Relaxed surfaces of Ba3Co10O17 (R-3m)

Miller indices refer to the conventional cell with roughly a = 5.7 Å, c = 35.9 Å. A slab's termination, or an adsorbate's site, needn't be the most stable one. Unless it was free, the lattice is the bulk crystal's, which may come from another functional.

A (0001) slab with CH3 added as an adsorbate (Ba3CCo10H3O17, net moment 1.5 μB), relaxed in RPBE with the first 20 atoms held:
34
Lattice="5.7595 0 0 -2.8798 4.9879 0 0 0 26.4987" pbc="T T F"
Co 0 0 7.064
O 1.489 0.859 7.475
O 4.271 0.859 7.475
Ba 0 3.325 7.528
O 2.88 3.269 7.475
Co 2.88 1.663 8.581
Ba 0 0 10.07
O 2.88 0.127 10.153
O 1.549 2.431 10.153
O 4.21 2.431 10.153
Co 0 3.325 10.818
Co 2.88 1.663 11.334
O 1.561 0.901 12.625
O 4.198 0.901 12.625
O 2.88 3.185 12.625
O 0 3.325 12.724
Co 0 0 13.709
Co 2.88 0 13.709
Co -1.44 2.494 13.709
Co 1.44 2.494 13.709
O 2.864 1.672 14.698
O 0.006 1.784 14.807
O -1.304 4.079 14.809
O 1.339 4.089 14.806
Co -0.067 3.363 16.136
Co 2.96 1.613 16.632
Ba -2.85 4.963 16.986
O -1.378 2.573 17.208
O -0.025 4.891 17.21
O 1.333 2.543 17.361
C 1.188 2.629 18.784
H 0.212 2.23 19.111
H 1.209 3.676 19.138
H 1.998 2.067 19.276

A (0001) slab with CH3 added as an adsorbate (Ba3CCo10H3O17, net moment 0.9 μB), relaxed in RPBE with the first 24 atoms held:
34
Lattice="5.7595 0 0 -2.8798 4.9879 0 0 0 26.4987" pbc="T T F"
Ba 0 0 6.823
O -1.371 2.534 6.831
O 1.371 2.534 6.831
O 0 4.908 6.831
Co 2.88 1.663 7.327
Co 0 3.325 7.843
O 0 1.779 9.222
O -1.339 4.098 9.222
O 1.339 4.098 9.222
O 2.88 1.663 9.31
Co 0 0 10.289
Co 2.88 0 10.289
Co -1.44 2.494 10.289
Co 1.44 2.494 10.289
O 0 3.325 11.275
O 1.561 0.901 11.373
O 4.198 0.901 11.373
O 2.88 3.185 11.373
Co 2.88 1.663 12.664
Co 0 3.325 13.181
O 2.88 0.127 13.846
O 1.549 2.431 13.846
O 4.21 2.431 13.846
Ba 0 0 13.929
Co 2.879 1.664 15.56
O 4.313 0.799 16.397
O 1.412 0.854 16.395
O 2.91 3.34 16.397
Ba -0.001 3.328 16.456
Co -0.001 0.002 17.213
C 0.002 0.008 19.176
H -0.014 1.041 19.563
H -1.977 4.495 19.566
H 1.996 4.468 19.568

A (0001) slab (Ba3Co10O17, net moment 2.6 μB), relaxed in RPBE with the first 24 atoms held:
30
Lattice="5.7595 0 0 -2.8798 4.9879 0 0 0 26.4987" pbc="T T F"
Ba 0 0 6.823
O -1.371 2.534 6.831
O 1.371 2.534 6.831
O 0 4.908 6.831
Co 2.88 1.663 7.327
Co 0 3.325 7.843
O 0 1.779 9.222
O -1.339 4.098 9.222
O 1.339 4.098 9.222
O 2.88 1.663 9.31
Co 0 0 10.289
Co 2.88 0 10.289
Co -1.44 2.494 10.289
Co 1.44 2.494 10.289
O 0 3.325 11.275
O 1.561 0.901 11.373
O 4.198 0.901 11.373
O 2.88 3.185 11.373
Co 2.88 1.663 12.664
Co 0 3.325 13.181
O 2.88 0.127 13.846
O 1.549 2.431 13.846
O 4.21 2.431 13.846
Ba 0 0 13.929
Co 2.88 1.664 15.418
O 1.485 0.868 16.529
O 4.268 0.855 16.527
Ba 0.001 3.327 16.471
O 2.889 3.272 16.524
Co 0 0.003 16.94
